Relaxed crystal structures

YSeBr (Pmmn), relaxed in r2SCAN+D4:
{"group": "Pmmn", "origin": 2, "cell": {"a": 4.119, "b": 5.634, "c": 8.064}, "sites": [["Y", "2a", 0.25, 0.25, 0.1438], ["Se", "2b", 0.25, 0.75, 0.103], ["Br", "2b", 0.25, 0.75, 0.6188]]}

YSeF (Pmmn), relaxed in r2SCAN+D4:
{"group": "Pmmn", "origin": 2, "cell": {"a": 3.821, "b": 5.624, "c": 6.735}, "sites": [["Y", "2a", 0.25, 0.25, 0.1773], ["Se", "2b", 0.25, 0.75, 0.1475], ["F", "2b", 0.25, 0.75, 0.6638]]}

LaTeBr (Pmmn), relaxed in r2SCAN+D4:
{"group": "Pmmn", "origin": 2, "cell": {"a": 4.572, "b": 6.308, "c": 8.283}, "sites": [["La", "2a", 0.25, 0.25, 0.1682], ["Te", "2b", 0.25, 0.75, 0.1088], ["Br", "2b", 0.25, 0.75, 0.6023]]}

YSeCl (P21/m), relaxed in r2SCAN+D4:
{"group": "P2_1/m", "cell": {"a": 7.083, "b": 4.073, "c": 6.213, "beta": 92.49}, "sites": [["Y", "2e", 0.2318, 0.25, 0.0024], ["Se", "2e", 0.0973, 0.75, 0.2525], ["Cl", "2e", 0.5849, 0.25, 0.2222]]}

LuOAt (P21/c), relaxed in r2SCAN+D4:
{"group": "P2_1/c", "cell": {"a": 10.649, "b": 3.942, "c": 7.714, "beta": 112.72}, "sites": [["Lu", "4e", 0.1048, 0.2469, 0.181], ["O", "4e", 0.0029, 0.7446, 0.1265], ["At", "4e", 0.3163, -0.141, 0.0421]]}

LuOAt (P21/m), relaxed in r2SCAN+D4:
{"group": "P2_1/m", "cell": {"a": 10.261, "b": 3.887, "c": 9.07, "beta": 111.07}, "sites": [["Lu", "2e", 0.7093, 0.25, 0.0538], ["Lu", "2e", -0.0089, 0.75, 0.1517], ["O", "2e", 0.7831, 0.75, 0.1459], ["O", "2e", 0.9101, 0.25, 0.026], ["At", "2e", 0.8383, 0.75, 0.585], ["At", "2e", 0.5163, 0.75, 0.7778]]}

LuOAt (C2/m), relaxed in r2SCAN+D4:
{"group": "C2/m", "cell": {"a": 20.483, "b": 4.019, "c": 7.579, "beta": 93.98}, "sites": [["Lu", "4i", 0.3006, 0, 0.8836], ["Lu", "4i", 0.2994, 0, 0.3854], ["O", "4i", 0.2457, 0, 0.1209], ["O", "4i", 0.2452, 0, 0.6275], ["At", "4i", 0.4192, 0, 0.1599], ["At", "4i", 0.1025, 0, 0.3475]]}
